Relaxed structures: Fm-3m TbN(100) on Pm-3m BaSnO3(110)

6 cells of TbN(100) on 3 of BaSnO3(110), with [011] along [1-11]; the film is strained by +2.7% and −3.1% in the plane and +0.2% along its normal. The learned potential PET-MAD placed the film on the substrate, for up to three pairs of terminations. DFT then relaxed up to 6 Å on each side of the interface, with the rest of the substrate held and the rest of the film rigid, and the same atoms of each slab alone.

The interface (21 Ba, 54 N, 63 O, 21 Sn and 54 Tb atoms), relaxed in r2SCAN+rVV10:
213
Lattice="4.1233 5.8312 0 -8.2465 5.8312 0 0 0 56" pbc="T T F"
O -6.184 4.471 7.273
O -2.061 4.47 7.273
O 2.063 4.471 7.273
Ba -4.122 5.684 8.282
Ba 0.001 5.684 8.282
Ba -4.122 11.515 8.282
O 0.001 2.621 8.425
O -4.122 8.452 8.425
O 0.001 8.452 8.425
Sn -2.06 2.974 8.523
Sn 2.063 2.974 8.523
Sn -2.06 8.805 8.523
O -6.185 7.136 9.721
O -2.061 7.136 9.721
O 2.062 7.136 9.721
O -2.065 4.23 10.094
O 2.058 4.23 10.094
O -2.065 10.061 10.094
O -0.001 0.017 11.352
Ba -0.002 2.889 11.403
Sn -6.185 5.826 11.357
O -4.124 5.848 11.352
Sn -2.062 5.826 11.357
O -0.001 5.848 11.352
Sn 2.061 5.826 11.357
Ba -4.126 8.72 11.403
Ba -0.003 8.72 11.403
O -2.062 1.458 12.825
O -6.185 4.373 12.825
O -2.062 4.373 12.825
O 2.062 4.373 12.825
O -6.185 7.289 12.825
O -2.062 7.289 12.825
Ba 0 0 14.283
O -4.123 2.916 14.283
Sn -2.062 2.916 14.283
O 0 2.916 14.283
Sn 2.062 2.916 14.283
Ba -4.123 5.831 14.283
Ba 0 5.831 14.283
O -4.123 8.747 14.283
Sn -2.062 8.747 14.283
O -2.062 1.458 15.741
O -6.185 4.373 15.741
O -2.062 4.373 15.741
O 2.062 4.373 15.741
O -6.185 7.289 15.741
O -2.062 7.289 15.741
O 0 0 17.199
Ba -4.123 2.916 17.199
Ba 0 2.916 17.199
Sn -6.185 5.831 17.199
O -4.123 5.831 17.199
Sn -2.062 5.831 17.199
O 0 5.831 17.199
Sn 2.062 5.831 17.199
Ba -4.123 8.747 17.199
O -2.062 1.458 18.657
O -6.185 4.373 18.657
O -2.062 4.373 18.657
O 2.062 4.373 18.657
O -6.185 7.289 18.657
O -2.062 7.289 18.657
Ba 0 0 20.114
O -4.123 2.916 20.114
Sn -2.062 2.916 20.114
O 0 2.916 20.114
Sn 2.062 2.916 20.114
Ba -4.123 5.831 20.114
Ba 0 5.831 20.114
O -4.123 8.747 20.114
Sn -2.062 8.747 20.114
O -2.062 1.458 21.572
O -6.185 4.373 21.572
O -2.062 4.373 21.572
O 2.062 4.373 21.572
O -6.185 7.289 21.572
O -2.062 7.289 21.572
O 0.011 0.029 23.043
Ba -0.031 2.896 23.018
Sn -6.183 5.801 23.044
O -4.126 5.832 23.042
Sn 2.065 5.836 23.024
Ba -4.099 8.712 22.974
Ba 0.004 8.73 23.037
Sn -2.066 5.824 23.06
O -0.007 5.82 23.06
O -2.119 4.253 24.383
O 2.177 4.258 24.354
O -2.11 10.043 24.394
O 2.027 7.268 24.54
O -6.137 7.199 24.596
O -2.06 7.262 24.634
O 0.024 2.66 25.939
Sn 2.046 2.948 25.896
Ba 4.045 5.782 25.873
Ba 0.122 5.984 25.91
Ba -4.156 5.725 25.969
Sn -1.957 3.143 26.097
Sn -2.121 8.786 26.119
O -4.22 8.391 26.462
O 0.036 8.672 26.466
O -6.323 4.729 26.999
O -1.905 4.95 27.024
O 1.878 4.502 27.086
Tb -3.81 2.924 29.026
Tb 1.027 3.952 29.104
Tb -1.792 5.83 29.1
Tb -4.446 7.926 29.094
N -2.054 8.25 29.148
Tb -6.506 4.995 29.17
N -4.123 5.487 29.247
N 0.666 6.396 29.231
N -6.848 7.386 29.204
Tb -1.063 1 29.273
N -1.406 3.322 29.303
N -4.715 10.311 29.381
N -1.038 1.034 31.599
N -3.812 2.963 31.593
Tb -1.4 3.459 31.601
N 1.019 3.94 31.624
Tb -4.132 5.402 31.575
N -1.723 5.87 31.616
Tb 0.643 6.364 31.586
Tb -6.855 7.373 31.6
N -4.466 7.846 31.599
Tb -2.062 8.324 31.573
Tb -4.813 10.249 31.628
N -6.504 4.91 31.659
Tb -1.038 1.029 34.059
Tb -3.786 2.972 34.059
N -1.381 3.458 34.059
Tb 1.024 3.944 34.059
Tb -6.535 4.916 34.059
N -4.13 5.402 34.059
Tb -1.725 5.888 34.059
N 0.681 6.374 34.059
N -6.879 7.346 34.059
Tb -4.473 7.832 34.059
N -2.068 8.318 34.059
N -4.817 10.261 34.059
N -1.038 1.029 36.522
N -3.786 2.972 36.522
Tb -1.381 3.458 36.522
N 1.024 3.944 36.522
N -6.535 4.916 36.522
Tb -4.13 5.402 36.522
N -1.725 5.888 36.522
Tb 0.681 6.374 36.522
Tb -6.879 7.346 36.522
N -4.473 7.832 36.522
Tb -2.068 8.318 36.522
Tb -4.817 10.261 36.522
Tb -1.038 1.029 38.985
Tb -3.786 2.972 38.985
N -1.381 3.458 38.985
Tb 1.024 3.944 38.985
Tb -6.535 4.916 38.985
N -4.13 5.402 38.985
Tb -1.725 5.888 38.985
N 0.681 6.374 38.985
N -6.879 7.346 38.985
Tb -4.473 7.832 38.985
N -2.068 8.318 38.985
N -4.817 10.261 38.985
N -1.038 1.029 41.448
N -3.786 2.972 41.448
Tb -1.381 3.458 41.448
N 1.024 3.944 41.448
N -6.535 4.916 41.448
Tb -4.13 5.402 41.448
N -1.725 5.888 41.448
Tb 0.681 6.374 41.448
Tb -6.879 7.346 41.448
N -4.473 7.832 41.448
Tb -2.068 8.318 41.448
Tb -4.817 10.261 41.448
Tb -1.038 1.029 43.911
Tb -3.786 2.972 43.911
N -1.381 3.458 43.911
Tb 1.024 3.944 43.911
Tb -6.535 4.916 43.911
N -4.13 5.402 43.911
Tb -1.725 5.888 43.911
N 0.681 6.374 43.911
N -6.879 7.346 43.911
Tb -4.473 7.832 43.911
N -2.068 8.318 43.911
N -4.817 10.261 43.911
N -1.041 1.029 46.368
N -3.79 2.973 46.368
Tb -1.378 3.458 46.353
N 1.021 3.945 46.368
N -6.539 4.917 46.368
Tb -4.127 5.402 46.353
N -1.728 5.888 46.368
Tb 0.684 6.374 46.353
Tb -6.875 7.346 46.353
N -4.477 7.832 46.368
Tb -2.065 8.318 46.353
Tb -4.814 10.261 46.353
Tb -1.038 1.026 48.725
Tb -3.786 2.97 48.725
N -1.383 3.457 48.69
Tb 1.024 3.942 48.725
Tb -6.535 4.914 48.725
N -4.132 5.4 48.69
Tb -1.725 5.886 48.725
N 0.679 6.372 48.69
N -6.881 7.344 48.69
Tb -4.474 7.829 48.725
N -2.07 8.316 48.69
N -4.819 10.26 48.69

The strained slab of Fm-3m TbN(100) alone (54 N and 54 Tb atoms), relaxed in r2SCAN+rVV10:
108
Lattice="4.1233 5.8312 0 -8.2465 5.8312 0 0 0 33.6" pbc="T T F"
Tb -1.034 1.007 7.024
Tb -3.783 2.951 7.024
Tb 1.028 3.922 7.024
Tb -6.531 4.894 7.024
Tb -1.721 5.866 7.024
Tb -4.47 7.81 7.024
N -1.378 3.438 7.079
N -4.127 5.381 7.079
N 0.684 6.353 7.079
N -6.876 7.325 7.079
N -2.065 8.297 7.079
N -4.814 10.241 7.079
N -1.034 1.008 9.39
N -3.783 2.951 9.39
Tb -1.377 3.436 9.416
N 1.028 3.923 9.39
N -6.532 4.895 9.39
Tb -4.126 5.38 9.416
N -1.721 5.867 9.39
Tb 0.685 6.352 9.416
Tb -6.875 7.324 9.416
N -4.47 7.811 9.39
Tb -2.064 8.296 9.416
Tb -4.813 10.239 9.416
Tb -1.034 1.008 11.875
Tb -3.782 2.951 11.875
N -1.377 3.437 11.875
Tb 1.028 3.923 11.875
Tb -6.531 4.895 11.875
N -4.126 5.381 11.875
Tb -1.721 5.867 11.875
N 0.684 6.353 11.875
N -6.875 7.325 11.875
Tb -4.47 7.811 11.875
N -2.064 8.296 11.875
N -4.813 10.24 11.875
N -1.034 1.008 14.338
N -3.782 2.951 14.338
Tb -1.377 3.437 14.338
N 1.028 3.923 14.338
N -6.531 4.895 14.338
Tb -4.126 5.381 14.338
N -1.721 5.867 14.338
Tb 0.684 6.353 14.338
Tb -6.875 7.325 14.338
N -4.47 7.811 14.338
Tb -2.064 8.296 14.338
Tb -4.813 10.24 14.338
Tb -1.034 1.008 16.8
Tb -3.782 2.951 16.8
N -1.377 3.437 16.8
Tb 1.028 3.923 16.8
Tb -6.531 4.895 16.8
N -4.126 5.381 16.8
Tb -1.721 5.867 16.8
N 0.684 6.353 16.8
N -6.875 7.325 16.8
Tb -4.47 7.811 16.8
N -2.064 8.296 16.8
N -4.813 10.24 16.8
N -1.034 1.008 19.263
N -3.782 2.951 19.263
Tb -1.377 3.437 19.263
N 1.028 3.923 19.263
N -6.531 4.895 19.263
Tb -4.126 5.381 19.263
N -1.721 5.867 19.263
Tb 0.684 6.353 19.263
Tb -6.875 7.325 19.263
N -4.47 7.811 19.263
Tb -2.064 8.296 19.263
Tb -4.813 10.24 19.263
Tb -1.034 1.008 21.726
Tb -3.782 2.951 21.726
N -1.377 3.437 21.726
Tb 1.028 3.923 21.726
Tb -6.531 4.895 21.726
N -4.126 5.381 21.726
Tb -1.721 5.867 21.726
N 0.684 6.353 21.726
N -6.875 7.325 21.726
Tb -4.47 7.811 21.726
N -2.064 8.296 21.726
N -4.813 10.24 21.726
N -1.037 1.008 24.184
N -3.786 2.952 24.184
Tb -1.374 3.437 24.168
N 1.024 3.923 24.184
N -6.535 4.895 24.184
Tb -4.123 5.381 24.168
N -1.724 5.867 24.184
Tb 0.688 6.353 24.168
Tb -6.871 7.325 24.168
N -4.473 7.811 24.184
Tb -2.061 8.296 24.168
Tb -4.81 10.24 24.168
Tb -1.034 1.005 26.54
Tb -3.783 2.949 26.54
N -1.379 3.436 26.505
Tb 1.028 3.921 26.54
Tb -6.531 4.893 26.54
N -4.128 5.379 26.505
Tb -1.721 5.864 26.54
N 0.683 6.351 26.505
N -6.877 7.323 26.505
Tb -4.47 7.808 26.54
N -2.066 8.295 26.505
N -4.815 10.239 26.505
